Relaxed structures: amorphous Al0.5Ta0.5O1.71N0.19 on 4H-SiC

The learned potential PET-MAD made the insulator by melting and quenching. DFT then relaxed each cell, the stacks only partly.

A periodic stack with two interfaces, and hydrogen caps where the channel is cut (Al18C120H24N8O72Si120Ta18), relaxed in r2SCAN:
380
Lattice="9.2284 5.328 0 -9.2284 5.328 0 0 0 45.4618" pbc="T T T"
Si 1.533 2.671 0.043
Si 4.585 2.681 0.005
Si 3.094 5.383 0.021
Si -6.143 5.325 0.111
Si -3.109 5.3 0.056
Si 1.527 8.02 0.103
C -1.504 9.761 0.509
C -1.556 4.431 0.633
C 1.545 4.463 0.576
C 4.609 4.457 0.645
C -3.078 7.108 0.569
C 0.004 7.075 0.611
C 3.075 7.13 0.647
C 6.137 7.101 0.564
C 0.004 1.785 0.662
C 3.066 1.783 0.656
C -7.679 4.445 0.694
C -4.618 4.43 0.671
Si -0.001 1.773 2.522
Si 3.072 1.779 2.533
Si -7.691 4.443 2.547
Si -4.613 4.433 2.542
Si -1.54 4.438 2.516
Si 1.539 4.445 2.505
Si 4.613 4.444 2.515
Si -3.073 7.109 2.491
Si -0.004 7.095 2.51
Si 3.081 7.107 2.53
Si 6.148 7.102 2.484
Si -1.53 9.765 2.462
C -1.538 0.888 3.142
C 1.538 0.888 3.142
C -6.152 3.552 3.142
C -3.076 3.552 3.142
C 0 3.552 3.142
C 3.076 3.552 3.142
C 6.152 3.552 3.142
C -4.614 6.216 3.142
C -1.538 6.216 3.142
C 1.538 6.216 3.142
C 4.614 6.216 3.142
C 0 8.88 3.142
Si -1.538 0.888 5.036
Si 1.538 0.888 5.036
Si -6.152 3.552 5.036
Si -3.076 3.552 5.036
Si 0 3.552 5.036
Si 3.076 3.552 5.036
Si 6.152 3.552 5.036
Si -4.614 6.216 5.036
Si -1.538 6.216 5.036
Si 1.538 6.216 5.036
Si 4.614 6.216 5.036
Si 0 8.88 5.036
C -3.076 1.776 5.666
C 0 1.776 5.666
C 3.076 1.776 5.666
C -7.69 4.44 5.666
C -4.614 4.44 5.666
C -1.538 4.44 5.666
C 1.538 4.44 5.666
C 4.614 4.44 5.666
C 7.69 4.44 5.666
C -3.076 7.104 5.666
C 0 7.104 5.666
C 3.076 7.104 5.666
Si -3.076 1.776 7.554
Si 0 1.776 7.554
Si 3.076 1.776 7.554
Si -7.69 4.44 7.554
Si -4.614 4.44 7.554
Si -1.538 4.44 7.554
Si 1.538 4.44 7.554
Si 4.614 4.44 7.554
Si 7.69 4.44 7.554
Si -3.076 7.104 7.554
Si 0 7.104 7.554
Si 3.076 7.104 7.554
C 0 0 8.178
C -4.614 2.664 8.178
C -1.538 2.664 8.178
C 1.538 2.664 8.178
C 4.614 2.664 8.178
C -6.152 5.328 8.178
C -3.076 5.328 8.178
C 0 5.328 8.178
C 3.076 5.328 8.178
C 6.152 5.328 8.178
C -1.538 7.992 8.178
C 1.538 7.992 8.178
Si 0 0 10.071
Si -4.614 2.664 10.071
Si -1.538 2.664 10.071
Si 1.538 2.664 10.071
Si 4.614 2.664 10.071
Si -6.152 5.328 10.071
Si -3.076 5.328 10.071
Si 0 5.328 10.071
Si 3.076 5.328 10.071
Si 6.152 5.328 10.071
Si -1.538 7.992 10.071
Si 1.538 7.992 10.071
C -3.076 1.776 10.702
C 0 1.776 10.702
C 3.076 1.776 10.702
C -7.69 4.44 10.702
C -4.614 4.44 10.702
C -1.538 4.44 10.702
C 1.538 4.44 10.702
C 4.614 4.44 10.702
C 7.69 4.44 10.702
C -3.076 7.104 10.702
C 0 7.104 10.702
C 3.076 7.104 10.702
H -3.076 1.776 11.772
H 0 1.776 11.772
H 3.076 1.776 11.772
H -7.69 4.44 11.772
H -4.614 4.44 11.772
H -1.538 4.44 11.772
H 1.538 4.44 11.772
H 4.614 4.44 11.772
H 7.69 4.44 11.772
H -3.076 7.104 11.772
H 0 7.104 11.772
H 3.076 7.104 11.772
H -3.076 1.776 15.632
H 0 1.776 15.632
H 3.076 1.776 15.632
H -7.69 4.44 15.632
H -4.614 4.44 15.632
H -1.538 4.44 15.632
H 1.538 4.44 15.632
H 4.614 4.44 15.632
H 7.69 4.44 15.632
H -3.076 7.104 15.632
H 0 7.104 15.632
H 3.076 7.104 15.632
C -3.076 1.776 16.702
C 0 1.776 16.702
C 3.076 1.776 16.702
C -7.69 4.44 16.702
C -4.614 4.44 16.702
C -1.538 4.44 16.702
C 1.538 4.44 16.702
C 4.614 4.44 16.702
C 7.69 4.44 16.702
C -3.076 7.104 16.702
C 0 7.104 16.702
C 3.076 7.104 16.702
Si 0 0 17.333
Si -4.614 2.664 17.333
Si -1.538 2.664 17.333
Si 1.538 2.664 17.333
Si 4.614 2.664 17.333
Si -6.152 5.328 17.333
Si -3.076 5.328 17.333
Si 0 5.328 17.333
Si 3.076 5.328 17.333
Si 6.152 5.328 17.333
Si -1.538 7.992 17.333
Si 1.538 7.992 17.333
C 0 0 19.227
C -4.614 2.664 19.227
C -1.538 2.664 19.227
C 1.538 2.664 19.227
C 4.614 2.664 19.227
C -6.152 5.328 19.227
C -3.076 5.328 19.227
C 0 5.328 19.227
C 3.076 5.328 19.227
C 6.152 5.328 19.227
C -1.538 7.992 19.227
C 1.538 7.992 19.227
Si -3.076 1.776 19.85
Si 0 1.776 19.85
Si 3.076 1.776 19.85
Si -7.69 4.44 19.85
Si -4.614 4.44 19.85
Si -1.538 4.44 19.85
Si 1.538 4.44 19.85
Si 4.614 4.44 19.85
Si 7.69 4.44 19.85
Si -3.076 7.104 19.85
Si 0 7.104 19.85
Si 3.076 7.104 19.85
C -3.076 1.776 21.738
C 0 1.776 21.738
C 3.076 1.776 21.738
C -7.69 4.44 21.738
C -4.614 4.44 21.738
C -1.538 4.44 21.738
C 1.538 4.44 21.738
C 4.614 4.44 21.738
C 7.69 4.44 21.738
C -3.076 7.104 21.738
C 0 7.104 21.738
C 3.076 7.104 21.738
Si -1.538 0.888 22.369
Si 1.538 0.888 22.369
Si -6.152 3.552 22.369
Si -3.076 3.552 22.369
Si 0 3.552 22.369
Si 3.076 3.552 22.369
Si 6.152 3.552 22.369
Si -4.614 6.216 22.369
Si -1.538 6.216 22.369
Si 1.538 6.216 22.369
Si 4.614 6.216 22.369
Si 0 8.88 22.369
C -1.538 0.888 24.262
C 1.538 0.888 24.262
C -6.152 3.552 24.262
C -3.076 3.552 24.262
C 0 3.552 24.262
C 3.076 3.552 24.262
C 6.152 3.552 24.262
C -4.614 6.216 24.262
C -1.538 6.216 24.262
C 1.538 6.216 24.262
C 4.614 6.216 24.262
C 0 8.88 24.262
Si 0.004 1.773 24.876
Si 3.071 1.774 24.892
Si -4.609 4.44 24.887
Si -1.536 4.436 24.883
Si 1.542 4.444 24.9
Si 4.609 4.441 24.893
Si 7.681 4.434 24.895
Si -3.084 7.099 24.903
Si 0.005 7.112 24.9
Si 3.075 7.103 24.923
Si 6.156 7.098 24.873
Si 1.542 9.76 24.89
C 6.172 7.088 26.728
C 0.013 1.755 26.762
C 3.057 1.768 26.784
C -7.676 4.432 26.77
C -4.6 4.438 26.785
C -1.521 4.417 26.765
C 1.541 4.448 26.803
C 4.598 4.438 26.765
C 7.662 4.428 26.787
C -3.106 7.085 26.816
C 0.004 7.124 26.777
C 3.086 7.113 26.854
Si -0.008 10.621 27.328
Si -1.522 2.616 27.355
Si -4.555 2.665 27.372
Si 1.523 2.666 27.385
Si 4.574 2.681 27.395
Si -6.145 5.317 27.401
Si -3.055 5.287 27.39
Si 0.003 5.348 27.384
Si 6.125 5.324 27.424
Si -1.559 7.987 27.417
Si 3.084 5.323 27.469
Si 1.53 8.017 27.498
O -0.007 10.528 28.949
O -1.456 2.539 29.008
O -4.289 2.653 29.003
O 4.334 2.793 29.025
O -6.117 5.259 29.03
O 5.948 5.394 29.02
O -0.077 5.474 29.021
O -1.643 7.826 29.034
O 1.46 2.757 29.057
O -2.871 5.163 29.087
N 3.109 5.344 29.25
N 1.478 8.108 29.249
Al -1.531 6.238 29.698
Al 4.788 6.365 29.91
Al 0.034 2.494 30.232
Al -2.773 3.336 30.169
Al 1.954 6.563 30.212
Ta 3.163 3.526 30.36
Ta 0.912 9.658 30.368
Al -5.313 5.326 30.575
O -1.088 3.667 31.034
O 0.445 0.975 31.107
O 5.931 7.125 31.139
O 3.427 7.204 31.096
O -4.089 4.225 31.241
O -5.619 6.986 31.195
O -1.475 6.277 31.45
O 1.592 3.127 31.492
O -6.799 4.84 31.508
O 1.168 5.828 31.525
O 4.202 4.44 31.641
O -0.089 8.796 31.628
Al -0.234 4.952 31.887
Al 1.962 1.368 31.967
Al -1.32 7.799 32.318
Ta 4.572 7.857 32.432
O -2.807 8.645 32.403
Ta 5.381 4.56 33.261
O -2.771 2.973 33.427
O 4.476 6.324 33.509
O -0.678 4.688 33.569
O 6.916 5.596 33.735
N -5.735 3.627 33.803
O -3.811 5.863 33.766
O -6.814 6.6 33.754
O -1.026 7.328 34.023
Al -5.473 5.484 34.061
Ta -2.372 4.774 34.262
O -0.169 1.666 34.445
Ta -1.958 1.756 34.847
O 5.044 3.721 34.91
Al 1.409 2.008 35.078
O 1.814 3.714 35.246
Ta 2.741 8.769 35.55
O 0.831 8.594 35.641
O -2.87 3.473 35.662
Ta -0.63 7.326 35.798
O -5.725 5.199 35.873
O -1.75 5.565 35.973
O 6.392 6.096 36.269
O 0.744 6.143 36.528
O -2.014 8.29 36.634
O 1.684 1.448 36.746
Ta 1.951 4.734 36.75
N 3.643 7.6 36.654
O -0.758 2.764 36.753
Ta 5.385 3.599 36.853
O 3.826 4.995 36.88
Al -1.951 4.045 37.111
O -4.818 7.455 37.349
Al -6.018 6.111 37.407
Ta 5.08 6.78 37.565
Al 0.398 2.187 37.977
O 1.429 3.69 38.147
O -3.111 2.978 38.173
N 5.735 4.695 38.447
O -5.746 4.886 38.622
O -1.749 5.05 38.625
O 0.63 0.687 38.928
O 1.718 8.08 39.148
O -0.839 2.55 39.49
N 4.326 6.841 39.454
Ta 3.272 8.618 39.667
Ta -2.105 3.844 39.943
Ta 5.357 5.383 40.16
Ta -0.269 0.675 40.556
O -3.84 3.868 40.778
O 7.025 5.98 40.773
O -0.87 6.951 41.202
N 0.286 9.706 41.295
O 4.424 4.424 41.439
O -1.167 4.254 41.625
O -6.169 6.081 41.695
O -3.443 6.17 41.651
O 3.188 8.798 41.656
O 0.503 1.922 41.79
O 1.697 6.857 41.81
Ta 0.303 8.055 42.222
Ta -4.842 4.969 42.321
Ta -1.788 6.048 42.582
Al -0.134 3.304 42.902
Al 1.706 1.018 42.95
Al 2.963 7.342 42.962
Al 4.559 4.409 43.163
N -1.306 7.64 43.633
O -1.421 2.621 43.844
O 1.462 2.67 43.835
O -4.861 2.833 43.779
O -0.191 5.062 43.758
O -3.232 5.196 43.849
O 5.986 5.196 43.782
O -8.797 5.438 43.848
O 3.258 5.583 43.793
O 4.443 2.823 43.855
O -6.109 5.412 43.925
O 1.575 8.065 43.913
Si -1.534 2.638 45.447
Si -4.63 2.69 45.429
Si -0.03 5.291 45.433
Si 6.156 5.315 45.389
Si -9.156 5.36 45.424
Si -1.503 7.953 45.35

A periodic stack with two interfaces, and hydrogen caps where the channel is cut (Al18C120H24N8O72Si120Ta18), relaxed in r2SCAN:
380
Lattice="9.2284 5.328 0 -9.2284 5.328 0 0 0 45.4697" pbc="T T T"
Si -0.029 0.028 0.006
Si -4.65 2.684 0.039
Si -1.516 2.696 0.02
Si 1.554 2.663 0.029
Si -6.162 5.349 0.035
Si -0.036 5.344 0.057
Si -4.616 7.972 0.072
C -3.079 1.782 0.54
C 1.521 9.751 0.539
C 0.002 1.797 0.648
C 1.529 4.448 0.585
C 4.592 4.431 0.642
C 7.69 4.447 0.635
C -3.074 7.086 0.624
C -0.002 7.11 0.643
C 3.062 7.114 0.643
C 3.069 1.778 0.666
C -4.639 4.446 0.655
C -1.557 4.443 0.659
Si -3.074 1.774 2.491
Si -0.001 1.781 2.526
Si 3.077 1.777 2.539
Si -4.618 4.443 2.528
Si -1.543 4.441 2.53
Si 1.538 4.441 2.502
Si 4.61 4.438 2.515
Si -3.072 7.098 2.509
Si 0 7.109 2.516
Si 3.069 7.107 2.516
Si -1.538 9.767 2.507
Si 1.534 9.757 2.487
C -1.538 0.888 3.142
C 1.538 0.888 3.142
C -6.152 3.552 3.142
C -3.076 3.552 3.142
C 0 3.552 3.142
C 3.076 3.552 3.142
C 6.152 3.552 3.142
C -4.614 6.216 3.142
C -1.538 6.216 3.142
C 1.538 6.216 3.142
C 4.614 6.216 3.142
C 0 8.88 3.142
Si -1.538 0.888 5.036
Si 1.538 0.888 5.036
Si -6.152 3.552 5.036
Si -3.076 3.552 5.036
Si 0 3.552 5.036
Si 3.076 3.552 5.036
Si 6.152 3.552 5.036
Si -4.614 6.216 5.036
Si -1.538 6.216 5.036
Si 1.538 6.216 5.036
Si 4.614 6.216 5.036
Si 0 8.88 5.036
C -3.076 1.776 5.666
C 0 1.776 5.666
C 3.076 1.776 5.666
C -7.69 4.44 5.666
C -4.614 4.44 5.666
C -1.538 4.44 5.666
C 1.538 4.44 5.666
C 4.614 4.44 5.666
C 7.69 4.44 5.666
C -3.076 7.104 5.666
C 0 7.104 5.666
C 3.076 7.104 5.666
Si -3.076 1.776 7.554
Si 0 1.776 7.554
Si 3.076 1.776 7.554
Si -7.69 4.44 7.554
Si -4.614 4.44 7.554
Si -1.538 4.44 7.554
Si 1.538 4.44 7.554
Si 4.614 4.44 7.554
Si 7.69 4.44 7.554
Si -3.076 7.104 7.554
Si 0 7.104 7.554
Si 3.076 7.104 7.554
C 0 0 8.178
C -4.614 2.664 8.178
C -1.538 2.664 8.178
C 1.538 2.664 8.178
C 4.614 2.664 8.178
C -6.152 5.328 8.178
C -3.076 5.328 8.178
C 0 5.328 8.178
C 3.076 5.328 8.178
C 6.152 5.328 8.178
C -1.538 7.992 8.178
C 1.538 7.992 8.178
Si 0 0 10.071
Si -4.614 2.664 10.071
Si -1.538 2.664 10.071
Si 1.538 2.664 10.071
Si 4.614 2.664 10.071
Si -6.152 5.328 10.071
Si -3.076 5.328 10.071
Si 0 5.328 10.071
Si 3.076 5.328 10.071
Si 6.152 5.328 10.071
Si -1.538 7.992 10.071
Si 1.538 7.992 10.071
C -3.076 1.776 10.702
C 0 1.776 10.702
C 3.076 1.776 10.702
C -7.69 4.44 10.702
C -4.614 4.44 10.702
C -1.538 4.44 10.702
C 1.538 4.44 10.702
C 4.614 4.44 10.702
C 7.69 4.44 10.702
C -3.076 7.104 10.702
C 0 7.104 10.702
C 3.076 7.104 10.702
H -3.076 1.776 11.772
H 0 1.776 11.772
H 3.076 1.776 11.772
H -7.69 4.44 11.772
H -4.614 4.44 11.772
H -1.538 4.44 11.772
H 1.538 4.44 11.772
H 4.614 4.44 11.772
H 7.69 4.44 11.772
H -3.076 7.104 11.772
H 0 7.104 11.772
H 3.076 7.104 11.772
H -3.076 1.776 15.632
H 0 1.776 15.632
H 3.076 1.776 15.632
H -7.69 4.44 15.632
H -4.614 4.44 15.632
H -1.538 4.44 15.632
H 1.538 4.44 15.632
H 4.614 4.44 15.632
H 7.69 4.44 15.632
H -3.076 7.104 15.632
H 0 7.104 15.632
H 3.076 7.104 15.632
C -3.076 1.776 16.702
C 0 1.776 16.702
C 3.076 1.776 16.702
C -7.69 4.44 16.702
C -4.614 4.44 16.702
C -1.538 4.44 16.702
C 1.538 4.44 16.702
C 4.614 4.44 16.702
C 7.69 4.44 16.702
C -3.076 7.104 16.702
C 0 7.104 16.702
C 3.076 7.104 16.702
Si 0 0 17.333
Si -4.614 2.664 17.333
Si -1.538 2.664 17.333
Si 1.538 2.664 17.333
Si 4.614 2.664 17.333
Si -6.152 5.328 17.333
Si -3.076 5.328 17.333
Si 0 5.328 17.333
Si 3.076 5.328 17.333
Si 6.152 5.328 17.333
Si -1.538 7.992 17.333
Si 1.538 7.992 17.333
C 0 0 19.227
C -4.614 2.664 19.227
C -1.538 2.664 19.227
C 1.538 2.664 19.227
C 4.614 2.664 19.227
C -6.152 5.328 19.227
C -3.076 5.328 19.227
C 0 5.328 19.227
C 3.076 5.328 19.227
C 6.152 5.328 19.227
C -1.538 7.992 19.227
C 1.538 7.992 19.227
Si -3.076 1.776 19.85
Si 0 1.776 19.85
Si 3.076 1.776 19.85
Si -7.69 4.44 19.85
Si -4.614 4.44 19.85
Si -1.538 4.44 19.85
Si 1.538 4.44 19.85
Si 4.614 4.44 19.85
Si 7.69 4.44 19.85
Si -3.076 7.104 19.85
Si 0 7.104 19.85
Si 3.076 7.104 19.85
C -3.076 1.776 21.738
C 0 1.776 21.738
C 3.076 1.776 21.738
C -7.69 4.44 21.738
C -4.614 4.44 21.738
C -1.538 4.44 21.738
C 1.538 4.44 21.738
C 4.614 4.44 21.738
C 7.69 4.44 21.738
C -3.076 7.104 21.738
C 0 7.104 21.738
C 3.076 7.104 21.738
Si -1.538 0.888 22.369
Si 1.538 0.888 22.369
Si -6.152 3.552 22.369
Si -3.076 3.552 22.369
Si 0 3.552 22.369
Si 3.076 3.552 22.369
Si 6.152 3.552 22.369
Si -4.614 6.216 22.369
Si -1.538 6.216 22.369
Si 1.538 6.216 22.369
Si 4.614 6.216 22.369
Si 0 8.88 22.369
C -1.538 0.888 24.262
C 1.538 0.888 24.262
C -6.152 3.552 24.262
C -3.076 3.552 24.262
C 0 3.552 24.262
C 3.076 3.552 24.262
C 6.152 3.552 24.262
C -4.614 6.216 24.262
C -1.538 6.216 24.262
C 1.538 6.216 24.262
C 4.614 6.216 24.262
C 0 8.88 24.262
Si -3.076 1.776 24.881
Si 0.005 1.772 24.863
Si -7.686 4.444 24.88
Si -4.611 4.429 24.883
Si -1.541 4.437 24.869
Si 1.541 4.444 24.894
Si 4.612 4.429 24.893
Si -6.145 7.102 24.903
Si -3.083 7.1 24.923
Si -0.002 7.107 24.919
Si 3.076 7.106 24.892
Si -1.534 9.769 24.887
C 0.026 1.768 26.731
C -1.542 4.421 26.739
C -3.06 1.77 26.777
C -4.595 4.399 26.773
C 4.613 4.42 26.757
C -7.67 4.454 26.757
C 1.543 4.451 26.794
C 7.707 4.451 26.769
C -6.14 7.089 26.808
C -3.093 7.08 26.841
C 3.074 7.11 26.776
C -0.005 7.114 26.85
Si -1.498 2.641 27.331
Si 6.149 5.314 27.349
Si 1.555 2.671 27.354
Si -9.205 5.328 27.363
Si -6.106 5.299 27.39
Si -3.071 5.283 27.383
Si -0.02 5.312 27.386
Si 3.093 5.336 27.411
Si 4.623 7.943 27.406
Si 1.553 8.023 27.407
Si 4.59 2.668 27.524
Si -1.57 8.019 27.462
O 0.163 0.13 29.034
O -1.27 2.611 28.987
O 1.505 2.639 29.005
O -5.925 5.133 29.037
O -0.261 5.154 28.999
O 6.033 5.311 28.985
O 3.187 5.443 29.012
O -1.767 8.218 29.042
O 1.607 8.289 29.023
O -3.096 4.969 29.066
O 4.672 7.831 29.099
N 4.519 2.75 29.259
Al 0.196 1.76 29.851
Al 6.131 3.593 29.993
Al 4.54 6.007 29.968
Al -4.539 4.046 30.091
Ta -1.521 4.371 30.247
Ta -7.545 4.358 30.349
Ta 3.077 2.482 30.615
O 1.578 1.02 30.885
O 5.332 4.76 31.132
O -3.08 3.718 31.176
O -5.958 3.981 31.188
O -0.582 2.733 31.276
O 0.381 8.793 31.344
O 2.317 4.016 31.397
O -1.139 5.743 31.395
O 3.734 6.483 31.543
O -2.327 8.107 31.521
N -5.033 7.22 31.991
Al 2.344 5.615 32.13
Ta -0.618 7.419 32.376
Al 4.91 5.52 32.683
O 0.941 6.42 32.742
Ta -1.614 2.382 32.893
O 6.05 6.83 33.024
Ta -3.57 7.804 33.044
O 5.557 4.18 33.706
O 3.31 5.328 33.748
O -1.919 6.954 33.733
O -0.414 9.048 33.668
O -0.578 1.206 33.871
O -1.64 3.861 34.036
O -7.161 5.486 34.125
O 1.785 2.966 34.388
O -4.449 6.973 34.692
Ta 0.3 10.26 34.78
Ta 2.476 4.463 35.234
Ta -6.427 6.794 35.286
Ta -2.046 3.884 35.916
O 0.988 8.854 35.87
O -3.759 3.32 36.064
O 1.43 5.761 36.182
Al -3.611 6.666 36.224
O 1.258 1.039 36.331
N 3.335 3.328 36.442
O 8.205 5.127 36.429
O -5.207 5.736 36.588
N -2.2 5.602 36.668
O -0.993 2.699 36.836
O 3.124 8.083 36.941
Al -4.963 4.036 37.142
Ta 1.399 7.46 37.069
O -3.303 8.227 37.136
Al -0.228 1.214 37.294
Al -1.713 9.078 37.392
O -0.602 7.7 37.539
Al 4.34 3.216 38.024
Al -1.356 6.196 38.225
O -4.439 4.271 38.793
O 0.372 1.394 38.895
O 7.584 4.527 38.943
O -0.204 5.215 38.944
O 1.682 7.498 38.953
O 4.318 4.601 39.055
O -5.401 7.113 39.065
O -2.667 6.623 39.347
O -7.083 4.896 39.645
Ta 1.964 1.737 39.785
O 1.798 3.643 39.852
Ta -3.97 5.542 40.055
Al 0.468 4.89 40.496
Ta 1.881 8.629 40.454
Ta 3.48 4.8 40.747
Ta -1.375 9.752 40.769
O -2.883 4.417 41.137
O 1.875 5.895 41.099
N 0.15 8.663 41.289
O -1.151 0.827 41.438
O -2.888 8.977 41.427
N 1.687 1.363 41.615
O -0.214 3.507 41.615
O -0.722 6.031 41.615
O 4.383 6.154 41.606
O 3.614 3.266 41.737
O -4.946 5.91 41.683
O 3.26 8.591 41.78
Ta 0.09 1.746 42.59
Ta -1.596 4.621 42.642
Al 3.356 6.976 42.85
Al -6.011 7.164 42.792
Al -0.131 7.306 42.825
Al -4.848 4.468 42.916
Al -3.116 8.786 43.169
N -3.162 5.019 43.73
O 1.471 7.685 43.726
N -1.56 7.99 43.737
O 1.669 2.507 43.843
O -1.279 2.866 43.808
O -6.026 5.497 43.849
O 3.109 5.541 43.847
O -0.033 0.305 43.852
O -4.854 2.816 43.852
O 6.085 5.067 43.852
O -0.236 5.458 43.888
O -4.581 7.89 43.868
Si -3.103 5.298 45.446
Si 6.137 5.291 45.446
Si 3.081 5.352 45.443
Si 1.518 7.937 45.401
Si -1.531 7.99 45.432
